Relaxed structures: P63/mmc TaS2(0001) on Pm-3m PdCu3(111)

7 cells of TaS2(0001) on 3 of PdCu3(111), with [5-4-10] along [1-21]; the film is strained by +2.1% and +2.1% in the plane and −1.6% along its normal. The learned potential PET-MAD placed the film on the substrate, for up to three pairs of terminations. DFT then relaxed up to 6 Å on each side of the interface, with the rest of the substrate held and the rest of the film rigid, and the same atoms of each slab alone.

The interface (54 Cu, 18 Pd, 28 S and 14 Ta atoms), relaxed in r2SCAN+rVV10:
114
Lattice="0 8.978 0 -7.7752 -4.489 0 0 0 35.84" pbc="T T F"
Pd -5.183 -2.989 7.061
Cu -6.455 -0.731 7.114
Cu -3.915 -0.729 7.116
Cu -1.272 -0.731 7.114
Cu -5.184 1.469 7.114
Pd -2.592 1.5 7.061
Cu -0.001 1.469 7.114
Cu -6.506 3.76 7.116
Cu -3.863 3.759 7.114
Cu -1.323 3.76 7.116
Cu -2.592 5.958 7.114
Pd 0 5.989 7.061
Cu -6.471 -3.732 9.18
Cu -5.184 -1.503 9.179
Pd -2.592 -1.493 9.181
Cu -6.489 0.756 9.18
Cu -3.879 0.757 9.18
Cu -1.306 0.756 9.18
Pd -5.184 2.996 9.181
Cu -2.593 2.986 9.179
Pd 0 2.996 9.181
Cu -3.897 5.245 9.18
Cu -1.287 5.246 9.18
Cu -0.001 7.475 9.179
Pd -7.774 -4.487 11.266
Cu -6.482 -2.241 11.278
Cu -3.888 -2.243 11.276
Pd -5.183 0.002 11.266
Cu -2.592 0 11.277
Cu -6.48 2.246 11.276
Cu -3.89 2.248 11.278
Cu -1.296 2.246 11.276
Cu -5.183 4.489 11.277
Pd -2.591 4.491 11.266
Cu 0 4.489 11.277
Cu -1.298 6.737 11.278
Pd -5.195 -2.994 13.365
Cu -6.485 -0.738 13.357
Cu -3.885 -0.743 13.363
Cu -1.294 -0.735 13.381
Cu -5.188 1.498 13.372
Pd -2.594 1.505 13.39
Cu -0.012 1.503 13.373
Cu -6.485 3.739 13.372
Cu -3.901 3.742 13.376
Cu -1.312 3.752 13.366
Cu -2.599 5.988 13.371
Pd -0.006 5.992 13.388
Cu -5.189 -1.48 15.425
Cu -6.52 -3.747 15.465
Pd -2.602 -1.486 15.474
Cu -6.473 0.754 15.483
Cu -3.894 0.758 15.491
Cu -1.301 0.765 15.52
Pd -5.207 2.993 15.493
Cu -2.606 3.016 15.51
Pd -0.016 3.023 15.455
Cu -3.907 5.235 15.466
Cu -1.319 5.245 15.489
Cu -0.021 7.514 15.503
Cu -3.917 -2.26 17.539
Cu -6.45 -2.242 17.471
Pd -5.172 -0.06 17.565
Cu -2.566 0.007 17.574
Cu -6.531 2.205 17.585
Cu -3.908 2.229 17.563
Cu -1.282 2.313 17.567
Cu -5.232 4.504 17.556
Pd -2.648 4.531 17.606
Cu -0.006 4.527 17.59
Cu -1.284 6.735 17.589
Pd -7.769 -4.439 17.67
S -5.217 -1.027 19.748
S -1.897 -0.389 19.731
S -7.443 1.531 19.671
S -0.793 2.802 19.74
S -6.267 4.729 19.704
S -4.087 2.175 19.777
S -2.992 5.406 19.776
Ta -7.076 -0.396 21.266
Ta -3.737 0.242 21.308
Ta -0.375 0.88 21.268
Ta -5.973 2.816 21.264
Ta -2.612 3.479 21.311
Ta -4.852 6.036 21.298
Ta -1.492 6.676 21.273
S -5.227 -1.022 22.794
S -1.862 -0.379 22.779
S -7.428 1.527 22.764
S -4.107 2.181 22.782
S -0.757 2.803 22.779
S -6.311 4.732 22.778
S -2.984 5.409 22.796
S -6.644 -2.312 25.742
S -3.312 -1.671 25.742
S -5.533 0.894 25.742
S -2.201 1.536 25.742
S -7.754 3.46 25.742
S -4.422 4.101 25.742
S -1.09 4.742 25.742
Ta -7.011 -0.39 27.264
Ta -3.679 0.252 27.264
Ta -0.347 0.893 27.264
Ta -5.901 2.817 27.264
Ta -2.568 3.458 27.264
Ta -4.79 6.023 27.264
Ta -1.458 6.665 27.264
S -6.638 -2.312 28.802
S -3.306 -1.67 28.802
S -5.527 0.895 28.802
S -2.195 1.536 28.802
S -7.749 3.46 28.802
S -4.417 4.101 28.802
S -1.085 4.743 28.802

The strained slab of P63/mmc TaS2(0001) alone (28 S and 14 Ta atoms), relaxed in r2SCAN+rVV10:
42
Lattice="0 8.978 0 -7.7752 -4.489 0 0 0 22.4" pbc="T T F"
S -5.168 -1.012 6.648
S -1.835 -0.37 6.648
S -7.389 1.553 6.648
S -4.057 2.195 6.648
S -0.725 2.836 6.648
S -6.278 4.76 6.648
S -2.946 5.401 6.648
Ta -7.011 -0.36 8.184
Ta -3.678 0.282 8.184
Ta -0.346 0.923 8.184
Ta -5.901 2.848 8.184
Ta -2.568 3.489 8.184
Ta -4.79 6.054 8.184
Ta -1.457 6.695 8.184
S -5.168 -1.01 9.712
S -1.836 -0.369 9.712
S -7.389 1.554 9.712
S -4.058 2.196 9.712
S -0.725 2.837 9.712
S -6.279 4.761 9.712
S -2.947 5.402 9.712
S -6.657 -2.269 12.69
S -3.325 -1.627 12.69
S -5.546 0.938 12.69
S -2.214 1.579 12.69
S -7.768 3.503 12.69
S -4.435 4.144 12.69
S -1.103 4.785 12.69
Ta -7.024 -0.346 14.212
Ta -3.692 0.295 14.212
Ta -0.36 0.936 14.212
Ta -5.914 2.86 14.212
Ta -2.582 3.502 14.212
Ta -4.803 6.067 14.212
Ta -1.471 6.708 14.212
S -6.651 -2.268 15.75
S -3.319 -1.627 15.75
S -5.54 0.938 15.75
S -2.208 1.58 15.75
S -7.762 3.503 15.75
S -4.43 4.145 15.75
S -1.098 4.786 15.75
